Relaxed structures: InP/In0.6875Al0.3125P on In0.5625Al0.4375P(001)

Each layer is strained to the substrate's lattice, and an alloy is one quasirandom cell.

Bulk InP, strained in its (001) plane (InP), relaxed in r2SCAN+rVV10:
{"group": "I-4m2", "cell": {"a": 4.031, "c": 6.09}, "sites": [["In", "2a", 0, 0, 0], ["P", "2d", 0, 0.5, 0.75]]}

Bulk In0.6875Al0.3125P, strained in its (001) plane (5 Al, 11 In and 16 P atoms), relaxed in r2SCAN+rVV10:
32
Lattice="8.0624 0 0 0 8.0624 0 0 0 11.5971" pbc="T T T"
In 4.047 4.051 0.636
In 8.047 4.052 0.638
Al 4.047 8.044 0.648
In 8.047 8.041 0.642
P 2.126 0 2.052
P 2.017 4.029 2.121
P 6.047 4.038 2.148
P 5.935 8.051 2.079
In 2.053 2.008 3.625
In 6.01 2.007 3.631
In 2.056 6.052 3.618
In 6.011 6.053 3.625
P 0.001 2.005 5.103
P 8.057 6.058 5.076
P 4.031 2.116 5.22
P 4.043 5.945 5.193
Al 4.047 4.047 6.612
In 8.041 4.048 6.61
In 4.051 8.048 6.602
In 8.039 8.048 6.604
P 2.124 4.133 8.003
P 5.933 4.032 8.091
P 2.015 7.962 8.067
P 6.044 0.002 8.156
In 2.052 2.022 9.423
Al 6.011 2.017 9.426
Al 2.049 6.045 9.42
Al 6.015 6.047 9.423
P 0.001 6.035 10.664
P 7.962 2.026 10.751
P 4.032 6.147 10.779
P 4.134 1.916 10.868

A superlattice of the two layers (6 Al, 42 In and 48 P atoms), relaxed in r2SCAN:
96
Lattice="8.0624 0 0 0 8.0624 0 0 0 35.6643" pbc="T T T"
In 0.005 0.004 0.825
In 4.026 0.004 0.836
In 0.005 4.024 0.771
In 4.026 4.025 0.816
P 2.013 0.003 2.346
P 6.05 0.001 2.335
P 2.003 4.026 2.319
P 6.059 4.028 2.309
In 6.051 2.021 3.841
In 2.012 6.039 3.843
In 6.05 6.04 3.837
In 2.013 2.021 3.851
P 4.034 2.017 5.358
P 8.06 2.016 5.363
P 4.033 6.044 5.354
P 8.061 6.045 5.359
In -0.001 4.032 6.874
In 4.033 4.032 6.873
In -0.001 8.061 6.875
In 4.032 8.061 6.873
P 2.015 0 8.392
P 6.048 -0.001 8.394
P 2.015 4.031 8.385
P 6.048 4.031 8.387
In 2.012 2.02 9.905
In 6.051 2.02 9.905
In 2.012 6.042 9.904
In 6.051 6.042 9.905
P 0 2.031 11.429
P 4.031 2.023 11.412
P 0 6.031 11.428
P 4.032 6.039 11.411
In -0.001 -0.001 12.92
In 4.032 -0.001 12.91
In 4.032 4.032 12.937
In -0.001 4.032 12.976
P 2.02 8.061 14.42
P 6.043 8.062 14.424
P 2.036 4.034 14.478
P 6.026 4.033 14.482
In 2.038 1.989 15.959
In 6.024 1.989 15.966
In 2.039 6.074 15.967
In 6.024 6.074 15.97
P 0.004 2.001 17.436
P 0.002 6.063 17.446
P 4.027 1.904 17.522
P 4.029 6.16 17.531
Al 4.027 0.006 18.939
In 0.006 4.028 18.919
In 4.026 4.027 18.907
In 0.005 0.005 18.976
P 2.138 0.006 20.374
P 5.926 0.015 20.356
P 2.02 4.028 20.42
P 6.043 4.017 20.399
In 2.057 2.015 21.926
In 6.007 2.016 21.918
In 2.059 6.049 21.912
In 6.008 6.048 21.866
P 8.043 6.059 23.338
P 8.06 2.008 23.384
P 4.035 2.119 23.506
P 4.057 5.943 23.461
Al 4.051 4.052 24.88
In 8.037 4.053 24.876
In 4.055 8.044 24.869
In 8.034 8.044 24.873
P 2.125 4.137 26.256
P 2.016 7.961 26.328
P 6.042 0.002 26.423
P 5.931 4.033 26.351
In 2.055 2.028 27.675
Al 6.009 2.022 27.68
Al 2.051 6.04 27.672
Al 6.012 6.043 27.675
P 0.001 6.02 28.897
P 7.961 2.04 28.992
P 4.032 6.14 29.027
P 4.136 1.923 29.123
In 8.043 8.036 30.44
In 4.051 4.055 30.495
In 8.041 4.056 30.489
Al 4.051 8.04 30.478
P 2.108 8.057 31.843
P 5.953 8.035 31.888
P 2.013 4.032 31.968
P 6.049 4.05 32.015
In 2.033 1.98 33.426
In 6.03 1.979 33.44
In 2.034 6.077 33.434
In 6.03 6.078 33.487
P 0.005 1.987 34.933
P 4.027 2.004 34.969
P 0.015 6.072 34.952
P 4.017 6.055 34.989
